Relaxed surfaces of NbO3FK2 (I4mm)

Miller indices refer to the conventional cell with roughly a = 3.9 Å, c = 13.8 Å. A slab's termination, or an adsorbate's site, needn't be the most stable one. Unless it was free, the lattice is the bulk crystal's, which may come from another functional.

A (001) slab (2 F, 4 K, 2 Nb and 6 O atoms), relaxed in r2SCAN with the first 4 atoms held:
14
Lattice="3.9569 0 0 0 3.9569 0 0 0 26.6584" pbc="T T F"
O 0 0 11.853
K 1.978 1.978 12.027
F 1.978 1.978 14.631
K 0 0 14.679
F 0 0 7.807
K 1.978 1.978 7.845
O 1.978 0 9.81
O 0 1.978 9.81
Nb 0 0 10.03
O 1.978 0 16.663
O 0 1.978 16.663
Nb 1.978 1.978 16.882
O 1.978 1.978 18.699
K 0 0 18.853

A (100) slab (6 F, 12 K, 6 Nb and 18 O atoms), relaxed in r2SCAN:
42
Lattice="3.9569 0 0 0 13.7025 0 0 0 25.4523" pbc="T T F"
K 0 8.739 7.602
O 1.978 13.322 7.558
K 0 4.514 7.743
O 1.978 6.518 7.685
F 0 11.378 7.748
O 0 1.635 7.761
Nb 0 13.548 7.908
Nb 1.978 6.76 9.496
O 1.978 8.599 9.583
F 1.978 4.483 9.663
O 0 6.517 9.707
K 1.978 11.361 9.729
O 0 13.389 9.726
K 1.978 1.879 9.784
K 0 8.731 11.587
K 0 4.559 11.667
O 1.978 6.544 11.706
F 0 11.372 11.724
O 1.978 13.371 11.707
O 0 1.72 11.775
Nb 0 13.605 11.9
Nb 1.978 6.754 13.552
F 1.978 4.52 13.729
O 0 6.52 13.745
O 1.978 8.571 13.677
O 0 13.395 13.746
K 1.978 11.41 13.786
K 1.978 1.88 13.865
K 0 4.51 15.723
O 1.978 6.538 15.726
K 0 8.731 15.669
O 1.978 13.368 15.746
F 0 11.334 15.789
O 0 1.747 15.87
Nb 0 13.611 15.956
Nb 1.978 6.697 17.544
F 1.978 4.527 17.705
O 1.978 8.487 17.691
K 1.978 11.365 17.709
K 1.978 1.888 17.85
O 0 13.369 17.768
O 0 6.471 17.895

A (107) slab (6 F, 12 K, 6 Nb and 18 O atoms), relaxed in r2SCAN with the first 21 atoms held:
42
Lattice="3.9569 0 0 -1.9785 15.4512 0 0 0 28.818" pbc="T T F"
F 0 8.575 12.123
O 1.978 13.02 12.185
O 1.978 2.023 12.265
Nb 0 13.122 12.391
K 1.978 6.823 13.044
O 0 11.246 13.062
K 0 0.327 13.298
F 0 5.028 13.878
O 1.978 9.473 13.939
O 0 13.928 14.02
Nb 0 9.575 14.145
K 1.978 3.276 14.798
O 0 7.7 14.817
K 1.978 12.231 15.053
F 0 1.481 15.633
O 1.978 5.926 15.694
O 0 10.381 15.774
Nb 0 6.028 15.9
O 0 4.153 16.571
K 0 15.181 16.553
K 1.978 8.685 16.808
K 0 1.875 8.001
F 1.978 0.194 8.555
O 1.978 2.796 9.569
K 1.978 13.859 9.593
F 0 12.07 10.384
O 0 1.03 10.452
Nb 1.978 1.222 10.609
K 0 3.707 11.347
K 1.978 10.407 11.306
O 0 14.731 11.286
F 1.978 13.485 17.414
O 1.978 2.373 17.476
O 0 6.788 17.542
Nb 0 2.546 17.638
O 0 0.616 18.336
K 1.978 5.197 18.62
O 0 3.307 19.277
O 0 14.071 19.266
Nb 1.978 14.472 19.288
K 1.978 1.541 20.487
O 1.978 15.189 20.913

A (105) slab (5 F, 10 K, 5 Nb and 15 O atoms), relaxed in r2SCAN with the first 16 atoms held:
35
Lattice="3.9569 0 0 -1.9785 12.0331 0 0 0 29.0074" pbc="T T F"
O 1.978 3.248 12.216
K 1.978 8.11 12.286
O 1.978 10.863 12.786
Nb 0 10.994 12.975
F 0 6.456 13.373
K 0 1.721 13.485
O 0 9.236 13.912
K 1.978 4.857 14.539
O 0 12.028 14.469
O 1.978 7.61 15.039
Nb 0 7.741 15.228
F 0 3.203 15.626
K 1.978 10.501 15.738
O 0 5.983 16.165
O 0 8.776 16.722
K 1.978 1.604 16.792
K 0 2.487 8.024
F 1.978 0.895 8.804
O 1.978 3.616 9.436
K 1.978 11.32 10.097
O 0 1.996 10.571
Nb 1.978 2.219 10.695
K 0 4.801 11.109
F 0 9.597 11.141
O 1.978 0.373 11.635
O 1.978 4.355 17.329
Nb 0 4.57 17.466
F 0 0.03 17.88
K 1.978 7.433 18.077
O 0 2.737 18.415
O 0 5.552 18.977
O 1.978 0.899 19.623
Nb 0 1.309 19.594
K 1.978 3.991 20.431
O 0 2.25 21.096
